Relaxed point defects in ScInTe3 (Cmc21)

Each is one defect in a periodic cell, named by the atoms that it adds and removes. Nearby atoms may have rearranged, and its site needn't be the most stable one. Unless it was free, the lattice is the bulk crystal's, which may come from another functional.

W in place of one In atom (In9Sc10Te30W, charge -1, atomic moments summing to 1.6 μB), loosely relaxed in r2SCAN+rVV10:
50
Lattice="8.5618 0 -7.0651 6.4213 10.9147 0 6.4213 -10.9147 7.0651" pbc="T T T"
Te 10.731 2.255 -5.69
Te 8.535 -1.268 -5.291
Te 12.823 5.868 -5.088
Sc 10.596 7.286 -3.622
Sc 12.818 -3.633 -3.49
Sc 14.966 7.296 -3.543
In 6.425 2.618 -2.961
In 10.69 2.615 -2.967
In 14.96 2.645 -2.959
Te 6.374 -2.249 -2.204
Te 10.685 -2.254 -2.124
Te 8.609 8.671 -2.135
Te 14.971 -2.621 -1.711
Te 4.307 1.248 -1.735
Te 17.065 1.227 -1.746
Te 8.561 1.274 -1.737
Te 12.842 1.292 -1.729
Te 12.836 -5.932 -1.579
Te 6.436 5.094 -1.597
Te 10.705 5.084 -1.572
Te 14.977 5.09 -1.529
Sc 14.996 -7.336 -0.06
Sc 10.698 -7.267 -0.004
Sc 4.325 3.677 -0.006
Sc 8.559 3.707 -0.022
Sc 12.827 3.707 0.022
In 6.404 -2.558 0.526
In 19.267 -2.632 0.462
In 10.712 -2.571 0.616
In 8.583 8.315 0.6
W 14.984 -2.66 0.934
Te 12.838 -8.671 1.383
Te 6.444 2.271 1.387
Te 10.693 2.268 1.362
Te 14.973 2.282 1.385
Te 12.935 -1.169 1.702
Te 17.06 -1.244 1.707
Te 8.53 -1.265 1.849
Te 15.007 -5.148 1.919
Te 4.31 -1.247 1.876
Te 10.729 -5.052 1.981
Te 6.41 -5.002 2.012
Te 8.559 5.844 2.029
Sc 13.022 -3.593 3.368
Sc 8.601 -3.651 3.561
In 8.582 -8.353 4.106
In 10.655 2.534 4.09
Te 10.801 -2.243 4.8
Te 12.836 1.205 5.272
Te 8.587 -5.906 5.492

W in place of one In atom (In9Sc10Te30W, charge -2, atomic moments summing to 0.8 μB), loosely relaxed in r2SCAN+rVV10:
50
Lattice="8.5618 0 -7.0651 6.4213 10.9147 0 6.4213 -10.9147 7.0651" pbc="T T T"
Te 10.738 2.235 -5.671
Te 8.548 -1.281 -5.279
Te 12.828 5.859 -5.088
Sc 10.528 7.307 -3.745
Sc 14.956 7.3 -3.526
Sc 12.869 -3.619 -3.432
In 6.417 2.636 -2.953
In 10.689 2.637 -2.952
In 14.957 2.644 -2.949
Te 6.341 -2.266 -2.211
Te 8.595 8.674 -2.159
Te 10.685 -2.278 -2.094
Te 4.302 1.248 -1.726
Te 17.062 1.234 -1.726
Te 8.555 1.293 -1.723
Te 12.836 1.298 -1.711
Te 14.992 -2.669 -1.621
Te 6.426 5.1 -1.584
Te 10.709 5.104 -1.579
Te 12.829 -5.927 -1.547
Te 14.974 5.082 -1.52
Sc 10.698 -7.256 0.028
Sc 14.994 -7.31 -0.011
Sc 4.326 3.675 0.008
Sc 8.568 3.742 -0.012
Sc 12.808 3.727 0.036
In 6.429 -2.586 0.518
In 19.238 -2.614 0.5
In 8.602 8.32 0.583
In 10.747 -2.552 0.658
W 14.992 -2.687 1.058
Te 12.831 -8.692 1.395
Te 6.457 2.276 1.395
Te 10.684 2.278 1.381
Te 14.96 2.287 1.399
Te 17.071 -1.196 1.697
Te 12.96 -1.136 1.713
Te 4.333 -1.272 1.891
Te 8.532 -1.272 1.866
Te 14.972 -5.223 1.97
Te 6.416 -5.014 2.043
Te 10.696 -5.048 2.001
Te 8.582 5.865 2.058
Sc 13.035 -3.586 3.315
Sc 8.566 -3.627 3.623
In 8.574 -8.34 4.125
In 10.658 2.541 4.115
Te 10.797 -2.262 4.836
Te 12.836 1.213 5.297
Te 8.582 -5.899 5.523

W in place of one In atom (In9Sc10Te30W, atomic moments summing to 2.4 μB), loosely relaxed in r2SCAN+rVV10:
50
Lattice="8.5618 0 -7.0651 6.4213 10.9147 0 6.4213 -10.9147 7.0651" pbc="T T T"
In 12.871 8.302 -6.558
Te 10.718 2.272 -5.686
Te 8.546 -1.238 -5.279
Te 12.818 5.877 -5.105
Sc 10.623 7.288 -3.579
Sc 12.81 -3.646 -3.515
Sc 14.958 7.292 -3.534
In 6.418 2.598 -2.968
In 10.687 2.596 -2.958
In 14.967 2.644 -2.965
Te 6.38 -2.251 -2.176
Te 10.692 -2.246 -2.139
Te 8.591 8.671 -2.093
Te 14.992 -2.519 -1.803
Te 4.297 1.236 -1.745
Te 17.075 1.237 -1.746
Te 8.551 1.257 -1.739
Te 12.85 1.283 -1.738
Te 12.836 -5.91 -1.577
Te 6.44 5.072 -1.584
Te 10.703 5.073 -1.573
Te 14.979 5.092 -1.535
Sc 14.988 -7.346 -0.072
Sc 10.697 -7.267 -0.013
Sc 4.309 3.653 -0.02
Sc 8.572 3.672 -0.019
Sc 12.835 3.693 0.009
In 6.422 -2.553 0.555
In 10.7 -2.58 0.587
In 8.587 8.337 0.628
W 15.009 -2.68 0.822
Te 12.837 -8.666 1.373
Te 6.438 2.269 1.382
Te 10.708 2.256 1.364
Te 14.977 2.278 1.379
Te 17.06 -1.267 1.715
Te 12.968 -1.247 1.705
Te 14.988 -5.097 1.932
Te 4.317 -1.231 1.87
Te 8.556 -1.249 1.851
Te 6.413 -5.007 2.009
Te 10.736 -5.043 1.985
Te 8.547 5.854 2.009
Sc 8.608 -3.664 3.535
Sc 12.952 -3.609 3.486
In 8.576 -8.35 4.099
In 10.658 2.552 4.088
Te 10.754 -2.239 4.854
Te 12.831 1.208 5.27
Te 8.576 -5.9 5.491

W in place of one In atom (In9Sc10Te30W, charge +2, atomic moments summing to 0.9 μB), loosely relaxed in r2SCAN+rVV10:
50
Lattice="8.5618 0 -7.0651 6.4213 10.9147 0 6.4213 -10.9147 7.0651" pbc="T T T"
In 12.984 8.26 -6.58
Te 10.705 2.307 -5.702
Te 8.56 -1.212 -5.256
Te 12.811 5.881 -5.1
Sc 12.771 -3.71 -3.546
Sc 14.981 7.272 -3.532
Sc 10.73 7.25 -3.419
In 10.692 2.542 -2.97
In 6.42 2.558 -2.977
In 14.977 2.646 -2.982
Te 6.426 -2.213 -2.164
Te 10.716 -2.238 -2.126
Te 8.591 8.654 -2.104
Te 14.971 -2.388 -1.796
Te 17.09 1.23 -1.786
Te 12.871 1.268 -1.753
Te 4.283 1.241 -1.746
Te 8.554 1.227 -1.747
Te 12.839 -5.908 -1.584
Te 6.453 5.048 -1.594
Te 10.693 5.031 -1.577
Te 14.979 5.091 -1.534
Sc 14.984 -7.372 -0.115
Sc 10.697 -7.309 -0.056
Sc 4.298 3.649 -0.034
Sc 8.561 3.624 -0.024
Sc 12.858 3.653 -0.001
In 10.632 -2.668 0.572
In 6.402 -2.523 0.585
In 8.599 8.375 0.634
W 15.004 -2.588 0.758
Te 10.713 2.242 1.347
Te 12.849 -8.654 1.357
Te 6.422 2.261 1.369
Te 14.989 2.26 1.368
Te 12.96 -1.253 1.642
Te 17.062 -1.309 1.647
Te 14.993 -4.952 1.873
Te 4.314 -1.218 1.914
Te 8.571 -1.248 1.86
Te 10.761 -5.086 1.996
Te 6.415 -4.999 1.999
Te 8.529 5.867 1.969
Sc 8.636 -3.715 3.477
Sc 12.864 -3.645 3.584
In 8.578 -8.335 4.082
In 10.676 2.553 4.065
Te 10.718 -2.199 4.847
Te 12.844 1.198 5.245
Te 8.564 -5.873 5.483

W in place of one In atom (In9Sc10Te30W, charge +3), relaxed in HSE06:
50
Lattice="8.5618 0 -7.0651 6.4213 10.9147 0 6.4213 -10.9147 7.0651" pbc="T T T"
In 13.07 8.234 -6.605
Te 10.69 2.344 -5.697
Te 8.56 -1.223 -5.226
Te 12.781 5.919 -5.092
Sc 14.972 7.269 -3.502
Sc 10.733 7.253 -3.381
In 6.41 2.544 -2.985
In 10.688 2.539 -2.968
In 14.969 2.662 -2.987
Te 6.426 -2.199 -2.152
Te 10.732 -2.202 -2.16
Te 8.591 8.651 -2.08
Te 17.087 1.285 -1.777
Te 4.266 1.286 -1.734
Te 8.547 1.258 -1.737
Te 12.87 1.304 -1.744
Te 12.847 -5.906 -1.583
Te 14.983 -2.602 -1.616
Te 6.46 5.034 -1.596
Te 10.688 5.022 -1.571
Te 14.976 5.091 -1.523
Sc 14.971 -7.394 -0.14
Sc 10.693 -7.282 -0.048
Sc 8.574 3.621 -0.014
Sc 4.283 3.664 -0.018
Sc 12.855 3.669 0.004
In 10.549 -2.691 0.505
In 6.389 -2.534 0.587
In 8.603 8.391 0.652
W 14.997 -2.513 0.865
Te 10.725 2.239 1.339
Te 12.844 -8.619 1.356
Te 6.411 2.295 1.368
Te 14.99 2.277 1.359
Te 12.934 -1.269 1.658
Te 17.064 -1.293 1.657
Te 15.003 -4.882 1.821
Te 8.568 -1.291 1.882
Te 6.416 -4.985 2.024
Te 10.829 -5.045 1.988
Te 4.32 -1.254 1.952
Te 8.486 5.878 1.958
Sc 4.152 -3.763 3.483
Sc 8.681 -3.77 3.463
Sc 12.86 -3.645 3.672
In 10.675 2.555 4.049
In 8.565 -8.329 4.068
Te 10.688 -2.173 4.85
Te 12.84 1.213 5.234
Te 8.546 -5.874 5.492

W in place of one In atom (In9Sc10Te30W, charge +2, atomic moments summing to 0.9 μB), loosely relaxed in HSE06:
50
Lattice="8.5618 0 -7.0651 6.4213 10.9147 0 6.4213 -10.9147 7.0651" pbc="T T T"
In 12.977 8.26 -6.582
Te 10.697 2.32 -5.705
Te 8.561 -1.251 -5.248
Te 12.806 5.894 -5.096
Sc 12.784 -3.718 -3.53
Sc 14.984 7.255 -3.523
Sc 10.728 7.237 -3.414
In 6.413 2.559 -2.987
In 10.693 2.551 -2.979
In 14.967 2.644 -2.989
Te 6.428 -2.23 -2.163
Te 10.718 -2.243 -2.14
Te 8.593 8.644 -2.103
Te 14.975 -2.363 -1.775
Te 17.095 1.274 -1.784
Te 4.275 1.279 -1.744
Te 8.554 1.27 -1.746
Te 12.858 1.298 -1.747
Te 12.839 -5.906 -1.575
Te 6.455 5.036 -1.592
Te 10.687 5.023 -1.573
Te 14.982 5.076 -1.539
Sc 14.982 -7.355 -0.115
Sc 10.694 -7.287 -0.044
Sc 8.566 3.636 -0.009
Sc 4.29 3.663 -0.026
Sc 12.859 3.667 -0.001
In 10.651 -2.675 0.551
In 6.407 -2.533 0.581
In 8.596 8.365 0.625
W 15 -2.633 0.743
Te 10.723 2.25 1.342
Te 12.851 -8.625 1.356
Te 6.416 2.279 1.365
Te 14.986 2.266 1.36
Te 17.03 -1.359 1.617
Te 12.991 -1.305 1.616
Te 14.997 -4.947 1.873
Te 4.307 -1.259 1.908
Te 8.592 -1.296 1.858
Te 10.762 -5.066 2.01
Te 6.413 -4.994 2
Te 8.541 5.879 1.978
Sc 8.624 -3.729 3.499
Sc 12.871 -3.659 3.602
In 8.572 -8.323 4.071
In 10.68 2.566 4.056
Te 10.72 -2.212 4.843
Te 12.843 1.232 5.246
Te 8.558 -5.877 5.496

W in place of one In atom (In9Sc10Te30W, charge +1, atomic moments summing to 1.8 μB), loosely relaxed in HSE06:
50
Lattice="8.5618 0 -7.0651 6.4213 10.9147 0 6.4213 -10.9147 7.0651" pbc="T T T"
In 12.914 8.27 -6.553
Te 10.702 2.302 -5.693
Te 8.554 -1.269 -5.255
Te 12.828 5.877 -5.088
Sc 12.805 -3.678 -3.506
Sc 10.711 7.25 -3.491
Sc 14.975 7.26 -3.517
In 6.413 2.581 -2.982
In 10.692 2.592 -2.97
In 14.963 2.64 -2.979
Te 6.422 -2.249 -2.152
Te 10.697 -2.247 -2.133
Te 8.59 8.644 -2.114
Te 15.007 -2.416 -1.874
Te 17.092 1.288 -1.76
Te 4.278 1.281 -1.744
Te 8.556 1.294 -1.738
Te 12.845 1.313 -1.738
Te 12.835 -5.89 -1.554
Te 6.443 5.04 -1.575
Te 10.697 5.05 -1.561
Te 14.98 5.073 -1.535
Sc 14.981 -7.314 -0.062
Sc 10.693 -7.267 -0.017
Sc 4.293 3.658 -0.015
Sc 8.573 3.668 -0.002
Sc 12.843 3.688 0.009
In 6.42 -2.551 0.58
In 10.678 -2.646 0.57
In 8.586 8.347 0.609
W 14.976 -2.679 0.686
Te 12.844 -8.638 1.363
Te 6.432 2.286 1.374
Te 10.713 2.268 1.361
Te 14.976 2.276 1.371
Te 17.011 -1.374 1.656
Te 12.983 -1.329 1.673
Te 14.989 -4.99 1.939
Te 4.302 -1.265 1.878
Te 8.587 -1.29 1.853
Te 10.731 -5.058 2.015
Te 6.413 -5 2.014
Te 8.557 5.883 1.999
Sc 8.604 -3.692 3.538
Sc 12.863 -3.66 3.58
In 8.567 -8.318 4.084
In 10.672 2.586 4.078
Te 10.729 -2.217 4.871
Te 12.835 1.261 5.275
Te 8.565 -5.881 5.513

W in place of one In atom (In9Sc10Te30W, atomic moments summing to 2.6 μB), relaxed in HSE06:
50
Lattice="8.5618 0 -7.0651 6.4213 10.9147 0 6.4213 -10.9147 7.0651" pbc="T T T"
In 12.858 8.285 -6.543
Te 10.711 2.271 -5.678
Te 8.528 -1.285 -5.256
Te 12.831 5.871 -5.07
Sc 12.88 -3.61 -3.492
Sc 10.64 7.246 -3.54
Sc 14.967 7.251 -3.52
In 6.411 2.63 -2.969
In 10.688 2.627 -2.961
In 14.97 2.622 -2.97
Te 6.396 -2.288 -2.163
Te 10.699 -2.269 -2.158
Te 8.57 8.681 -2.127
Te 15.011 -2.224 -2.025
Te 4.276 1.317 -1.736
Te 8.55 1.313 -1.739
Te 12.834 1.317 -1.733
Te 17.114 1.32 -1.732
Te 12.849 -5.84 -1.522
Te 6.419 5.062 -1.532
Te 10.714 5.059 -1.522
Te 14.979 5.06 -1.535
Sc 14.983 -7.276 0.002
Sc 10.698 -7.221 0.024
Sc 4.288 3.681 0.016
Sc 8.568 3.683 0.013
Sc 12.844 3.68 0.024
W 14.998 -2.943 0.539
In 6.438 -2.575 0.566
In 10.72 -2.635 0.551
In 8.561 8.342 0.589
Te 12.826 -8.65 1.38
Te 6.429 2.273 1.383
Te 10.71 2.267 1.388
Te 14.985 2.275 1.388
Te 13.066 -1.456 1.592
Te 16.936 -1.471 1.606
Te 4.298 -1.259 1.798
Te 8.609 -1.279 1.791
Te 6.429 -5.011 2.019
Te 10.694 -5.045 2.02
Te 8.579 5.896 2.002
Te 14.995 -5.154 2.095
Sc 12.922 -3.663 3.512
Sc 8.562 -3.619 3.571
In 8.55 -8.3 4.101
In 10.687 2.619 4.1
Te 10.765 -2.265 4.872
Te 12.83 1.296 5.318
Te 8.552 -5.846 5.543

W in place of one In atom (In9Sc10Te30W, charge -1, atomic moments summing to 1.6 μB), relaxed in HSE06:
50
Lattice="8.5618 0 -7.0651 6.4213 10.9147 0 6.4213 -10.9147 7.0651" pbc="T T T"
Te 10.748 2.265 -5.702
Te 8.514 -1.3 -5.272
Te 12.817 5.884 -5.087
Sc 10.589 7.275 -3.598
Sc 12.848 -3.638 -3.467
Sc 14.955 7.267 -3.533
In 6.422 2.644 -2.976
In 10.693 2.622 -2.983
In 14.961 2.63 -2.972
Te 6.383 -2.289 -2.175
Te 10.683 -2.297 -2.115
Te 8.606 8.674 -2.105
Te 14.967 -2.598 -1.75
Te 4.31 1.293 -1.737
Te 8.556 1.317 -1.745
Te 12.833 1.322 -1.725
Te 17.077 1.276 -1.732
Te 12.847 -5.931 -1.572
Te 6.433 5.096 -1.61
Te 10.706 5.065 -1.57
Te 14.972 5.06 -1.545
Sc 15.004 -7.317 -0.044
Sc 10.699 -7.235 0.005
Sc 4.33 3.702 -0.017
Sc 8.546 3.72 -0.03
Sc 12.822 3.711 0.02
In 6.427 -2.576 0.547
In 19.23 -2.621 0.47
In 10.745 -2.548 0.625
In 8.563 8.328 0.605
W 14.956 -2.765 0.916
Te 12.832 -8.651 1.372
Te 6.442 2.292 1.377
Te 10.683 2.292 1.358
Te 14.971 2.292 1.375
Te 17.008 -1.334 1.71
Te 12.964 -1.194 1.683
Te 4.308 -1.282 1.848
Te 8.545 -1.281 1.845
Te 15.03 -5.197 1.981
Te 6.419 -5.002 2.021
Te 10.714 -5.025 1.975
Te 8.568 5.874 2.019
Sc 13.061 -3.58 3.292
Sc 8.587 -3.634 3.595
In 8.575 -8.349 4.093
In 10.661 2.546 4.082
Te 10.815 -2.284 4.822
Te 12.835 1.239 5.276
Te 8.577 -5.911 5.493

W in place of one In atom (In9Sc10Te30W, charge -2, atomic moments summing to 0.8 μB), relaxed in HSE06:
50
Lattice="8.5618 0 -7.0651 6.4213 10.9147 0 6.4213 -10.9147 7.0651" pbc="T T T"
Te 10.751 2.247 -5.683
Te 8.543 -1.298 -5.259
Te 12.813 5.893 -5.104
Sc 10.478 7.311 -3.77
Sc 14.943 7.285 -3.519
Sc 12.892 -3.632 -3.417
In 14.958 2.635 -2.959
In 6.416 2.65 -2.969
In 10.689 2.65 -2.967
Te 6.339 -2.3 -2.197
Te 10.693 -2.313 -2.093
Te 8.594 8.671 -2.126
Te 4.31 1.286 -1.725
Te 8.554 1.337 -1.73
Te 12.829 1.335 -1.708
Te 17.067 1.279 -1.707
Te 12.839 -5.943 -1.551
Te 14.998 -2.724 -1.61
Te 6.425 5.09 -1.589
Te 10.709 5.095 -1.58
Te 14.969 5.064 -1.529
Sc 14.994 -7.318 -0.013
Sc 10.696 -7.226 0.04
Sc 4.331 3.699 0.003
Sc 12.798 3.739 0.026
Sc 8.566 3.759 -0.016
In 6.43 -2.592 0.518
In 19.217 -2.576 0.506
In 8.59 8.323 0.597
In 10.764 -2.537 0.656
W 14.989 -2.748 1.09
Te 12.819 -8.684 1.384
Te 6.46 2.304 1.388
Te 10.681 2.296 1.373
Te 14.955 2.306 1.385
Te 12.977 -1.161 1.721
Te 17.046 -1.215 1.712
Te 4.338 -1.301 1.885
Te 8.535 -1.3 1.858
Te 14.981 -5.27 2.001
Te 6.429 -5.001 2.044
Te 10.707 -5.023 2.002
Te 8.582 5.882 2.061
Sc 13.087 -3.582 3.295
Sc 8.568 -3.627 3.645
In 8.572 -8.356 4.107
In 10.652 2.544 4.1
Te 10.803 -2.289 4.846
Te 12.826 1.232 5.285
Te 8.579 -5.932 5.509

Mo in place of one Sc atom (In10MoSc9Te30, charge +3), loosely relaxed in r2SCAN+rVV10:
50
Lattice="8.5618 0 -7.0651 6.4213 10.9147 0 6.4213 -10.9147 7.0651" pbc="T T T"
In 12.847 8.332 -6.465
Te 10.581 2.723 -5.763
Te 8.6 -1.259 -5.274
Te 12.791 5.839 -5.098
Sc 15.006 7.263 -3.554
Sc 10.721 7.254 -3.487
In 10.674 2.585 -2.962
In 14.983 2.601 -3.003
In 6.43 2.565 -2.919
Te 6.444 -2.282 -2.15
Te 8.554 8.651 -2.153
Te 10.735 -2.342 -2.116
Te 14.97 -2.33 -2.147
Te 8.584 1.192 -1.751
Te 12.838 1.225 -1.82
Te 4.262 1.237 -1.742
Te 17.127 1.273 -1.738
Te 15.087 5.049 -1.569
Te 6.517 5.063 -1.581
Te 13.046 -5.85 -1.534
Te 10.745 5.044 -1.539
Sc 12.92 3.619 -0.055
Sc 4.385 3.703 -0.109
Sc 10.744 -7.253 -0.028
Sc 8.605 3.605 0.002
Mo 14.805 -7.019 0.15
In 6.416 -2.605 0.57
In 10.678 -2.624 0.613
In 14.95 -2.474 0.578
In 8.587 8.288 0.562
Te 6.425 2.228 1.345
Te 10.795 2.196 1.342
Te 13.036 -8.644 1.361
Te 15.076 2.208 1.36
Te 8.545 -1.287 1.833
Te 17.124 -1.261 1.835
Te 4.276 -1.212 1.77
Te 12.8 -1.205 1.808
Te 6.383 -5.098 1.944
Te 10.704 -5.107 2.024
Te 14.863 -5.046 1.969
Te 8.565 5.818 1.986
Sc 4.275 -3.615 3.44
Sc 8.526 -3.722 3.515
Sc 12.759 -3.572 3.576
In 8.491 -8.422 4.085
In 10.717 2.505 4.054
Te 10.599 -2.287 4.943
Te 6.363 -9.501 5.573
Te 8.396 -5.974 5.57

Mo in place of one Sc atom (In10MoSc9Te30, charge +1, atomic moments summing to 1.9 μB), loosely relaxed in r2SCAN+rVV10:
50
Lattice="8.5618 0 -7.0651 6.4213 10.9147 0 6.4213 -10.9147 7.0651" pbc="T T T"
In 12.858 8.31 -6.504
Te 10.609 2.329 -5.696
Te 8.589 -1.239 -5.307
Te 12.85 5.851 -5.088
Sc 10.74 7.266 -3.542
Sc 14.991 7.293 -3.547
In 14.964 2.598 -2.984
In 6.432 2.586 -2.899
In 10.675 2.624 -2.946
Te 15 -2.237 -2.156
Te 8.567 8.621 -2.16
Te 6.439 -2.255 -2.138
Te 10.724 -2.304 -2.12
Te 4.241 1.27 -1.777
Te 12.824 1.253 -1.784
Te 17.137 1.269 -1.781
Te 8.569 1.237 -1.725
Te 14.961 5.067 -1.574
Te 12.892 -5.865 -1.472
Te 6.426 5.073 -1.537
Te 10.699 5.074 -1.532
Sc 10.647 -7.247 -0.091
Sc 8.567 3.645 0.013
Sc 12.836 3.63 -0.018
Sc 4.295 3.656 -0.036
Mo 14.947 -7.258 0.105
In 10.713 -2.657 0.596
In 6.435 -2.632 0.581
In 15.008 -2.561 0.562
In 8.589 8.288 0.567
Te 12.905 -8.51 1.395
Te 6.404 2.23 1.367
Te 10.7 2.21 1.362
Te 15 2.217 1.35
Te 4.293 -1.275 1.792
Te 8.581 -1.308 1.809
Te 12.847 -1.263 1.784
Te 17.164 -1.239 1.793
Te 15.003 -5.055 1.933
Te 6.416 -5.101 1.994
Te 10.716 -5.131 2.013
Te 8.561 5.837 2.014
Sc 12.843 -3.656 3.51
Sc 4.304 -3.661 3.55
Sc 8.538 -3.698 3.564
In 8.562 -8.234 4.051
In 10.679 2.665 4.059
Te 10.702 -2.283 4.904
Te 12.839 1.427 5.393
Te 8.491 -5.866 5.605

Mo in place of one Sc atom (In10MoSc9Te30, charge -1, atomic moments summing to 1.9 μB), loosely relaxed in r2SCAN+rVV10:
50
Lattice="8.5618 0 -7.0651 6.4213 10.9147 0 6.4213 -10.9147 7.0651" pbc="T T T"
In 12.851 8.289 -6.476
Te 10.595 2.286 -5.755
Te 8.588 -1.28 -5.278
Te 12.83 5.837 -5.056
Sc 12.858 -3.686 -3.476
Sc 10.705 7.249 -3.514
Sc 14.98 7.256 -3.512
In 14.986 2.615 -2.996
In 6.409 2.658 -3.02
In 10.681 2.673 -3.016
Te 6.43 -2.258 -2.118
Te 10.709 -2.28 -2.111
Te 14.995 -2.258 -2.111
Te 8.558 8.644 -2.125
Te 4.261 1.314 -1.794
Te 8.546 1.31 -1.782
Te 12.825 1.284 -1.817
Te 17.165 1.306 -1.807
Te 12.905 -5.838 -1.462
Te 6.402 5.083 -1.5
Te 10.71 5.097 -1.498
Te 14.992 5.066 -1.543
Sc 10.735 -7.282 -0.031
Mo 14.984 -7.174 0.021
Sc 4.253 3.63 -0.003
Sc 8.559 3.638 -0.016
Sc 12.845 3.616 -0.031
In 6.429 -2.658 0.595
In 10.703 -2.642 0.608
In 15 -2.611 0.612
In 8.582 8.256 0.594
Te 12.945 -8.626 1.302
Te 10.691 2.19 1.277
Te 15.007 2.201 1.297
Te 6.406 2.223 1.351
Te 4.294 -1.295 1.807
Te 8.56 -1.304 1.816
Te 12.844 -1.278 1.816
Te 17.151 -1.253 1.811
Te 6.418 -5.11 2.018
Te 10.697 -5.105 2.02
Te 14.981 -5.087 1.991
Te 8.559 5.813 2.039
Sc 8.556 -3.701 3.586
Sc 12.84 -3.683 3.561
In 8.562 -8.228 4.011
In 10.704 2.705 3.989
Te 10.697 -2.267 4.937
Te 6.416 -9.417 5.375
Te 8.514 -5.845 5.603

Mo in place of one Sc atom (In10MoSc9Te30, atomic moments summing to 2.6 μB), relaxed in r2SCAN+rVV10:
50
Lattice="8.5618 0 -7.0651 6.4213 10.9147 0 6.4213 -10.9147 7.0651" pbc="T T T"
In 12.859 8.305 -6.49
Te 10.619 2.294 -5.716
Te 8.592 -1.268 -5.29
Te 12.841 5.844 -5.076
Sc 12.856 -3.662 -3.51
Sc 10.713 7.258 -3.536
Sc 14.99 7.266 -3.533
In 6.422 2.623 -2.982
In 10.674 2.624 -2.983
In 14.975 2.608 -2.976
Te 6.433 -2.266 -2.137
Te 10.714 -2.283 -2.125
Te 14.987 -2.25 -2.133
Te 8.565 8.638 -2.145
Te 4.27 1.281 -1.784
Te 8.55 1.265 -1.752
Te 12.823 1.261 -1.79
Te 17.134 1.272 -1.773
Te 12.895 -5.857 -1.496
Te 6.413 5.068 -1.533
Te 10.699 5.067 -1.534
Te 14.99 5.061 -1.548
Sc 10.723 -7.269 -0.014
Mo 14.987 -7.181 0.027
Sc 4.266 3.644 -0.008
Sc 8.556 3.641 -0.002
Sc 12.845 3.631 -0.021
In 6.431 -2.626 0.581
In 10.704 -2.628 0.594
In 15.003 -2.583 0.589
In 8.583 8.274 0.575
Te 12.931 -8.614 1.35
Te 6.407 2.234 1.374
Te 10.702 2.223 1.361
Te 15 2.219 1.353
Te 4.288 -1.273 1.791
Te 8.567 -1.274 1.797
Te 12.844 -1.259 1.796
Te 17.156 -1.246 1.802
Te 6.412 -5.089 1.994
Te 10.689 -5.091 2.011
Te 14.98 -5.071 1.96
Te 8.567 5.824 2.015
Sc 12.835 -3.654 3.535
Sc 8.548 -3.665 3.553
In 8.558 -8.268 4.06
In 10.688 2.644 4.066
Te 10.696 -2.262 4.921
Te 12.839 1.421 5.399
Te 8.512 -5.858 5.567

Mo in place of one Sc atom (In10MoSc9Te30, charge +2, atomic moments summing to 1.3 μB), loosely relaxed in r2SCAN+rVV10:
50
Lattice="8.5618 0 -7.0651 6.4213 10.9147 0 6.4213 -10.9147 7.0651" pbc="T T T"
In 12.849 8.309 -6.513
Te 10.61 2.343 -5.679
Te 8.585 -1.248 -5.312
Te 12.829 5.844 -5.087
Sc 10.734 7.277 -3.552
Sc 14.99 7.283 -3.57
In 14.967 2.58 -2.982
In 6.439 2.577 -2.863
In 10.678 2.6 -2.914
Te 14.999 -2.265 -2.156
Te 8.568 8.604 -2.156
Te 6.441 -2.27 -2.144
Te 10.719 -2.322 -2.121
Te 12.833 1.227 -1.774
Te 17.127 1.242 -1.764
Te 4.235 1.267 -1.762
Te 8.569 1.21 -1.701
Te 14.946 5.063 -1.588
Te 12.911 -5.903 -1.492
Te 6.422 5.083 -1.538
Te 10.692 5.071 -1.542
Sc 10.633 -7.231 -0.116
Sc 4.294 3.685 -0.051
Sc 8.56 3.648 0.014
Sc 12.833 3.628 -0.021
Mo 14.992 -7.268 0.108
In 6.435 -2.595 0.58
In 10.717 -2.646 0.597
In 15.014 -2.526 0.569
In 8.598 8.29 0.575
Te 14.999 2.225 1.344
Te 12.91 -8.399 1.415
Te 6.395 2.245 1.362
Te 10.7 2.221 1.367
Te 4.29 -1.258 1.81
Te 8.588 -1.289 1.811
Te 12.845 -1.244 1.787
Te 17.174 -1.215 1.794
Te 15.011 -5.037 1.908
Te 6.41 -5.079 1.969
Te 10.713 -5.125 2.007
Te 8.569 5.83 2.019
Sc 4.298 -3.67 3.549
Sc 8.536 -3.692 3.538
Sc 12.846 -3.65 3.49
In 8.548 -8.257 4.048
In 10.693 2.599 4.077
Te 10.698 -2.295 4.894
Te 12.858 1.39 5.429
Te 8.472 -5.87 5.585

Mo in place of one Sc atom (In10MoSc9Te30, charge +1, atomic moments summing to 2 μB), loosely relaxed in HSE06:
50
Lattice="8.5618 0 -7.0651 6.4213 10.9147 0 6.4213 -10.9147 7.0651" pbc="T T T"
In 12.867 8.323 -6.501
Te 10.609 2.374 -5.724
Te 8.592 -1.274 -5.284
Te 12.854 5.871 -5.096
Sc 10.734 7.243 -3.54
Sc 14.99 7.262 -3.544
In 10.676 2.616 -2.99
In 14.963 2.584 -2.982
In 6.429 2.579 -2.936
Te 8.579 8.59 -2.158
Te 6.441 -2.295 -2.14
Te 10.724 -2.328 -2.128
Te 14.998 -2.291 -2.148
Te 4.254 1.293 -1.768
Te 12.814 1.285 -1.767
Te 8.571 1.277 -1.722
Te 17.116 1.282 -1.747
Te 14.952 5.045 -1.575
Te 12.888 -5.9 -1.5
Te 6.418 5.044 -1.544
Te 10.693 5.049 -1.548
Sc 10.649 -7.23 -0.063
Mo 14.967 -7.128 0.049
Sc 12.825 3.648 -0.017
Sc 4.268 3.662 -0.012
Sc 8.566 3.661 0.011
In 6.442 -2.62 0.576
In 10.718 -2.636 0.585
In 15.013 -2.573 0.567
In 8.587 8.3 0.562
Te 12.904 -8.419 1.37
Te 10.699 2.237 1.366
Te 6.414 2.266 1.37
Te 14.983 2.261 1.357
Te 4.304 -1.309 1.808
Te 8.588 -1.327 1.824
Te 12.854 -1.299 1.796
Te 17.163 -1.269 1.802
Te 6.419 -5.076 1.984
Te 10.722 -5.096 2.005
Te 15.008 -5.041 1.952
Te 8.561 5.857 1.997
Sc 4.297 -3.685 3.546
Sc 12.859 -3.688 3.519
Sc 8.539 -3.711 3.558
In 8.542 -8.275 4.069
In 10.688 2.609 4.078
Te 10.705 -2.338 4.907
Te 6.416 -9.45 5.451
Te 8.488 -5.889 5.578
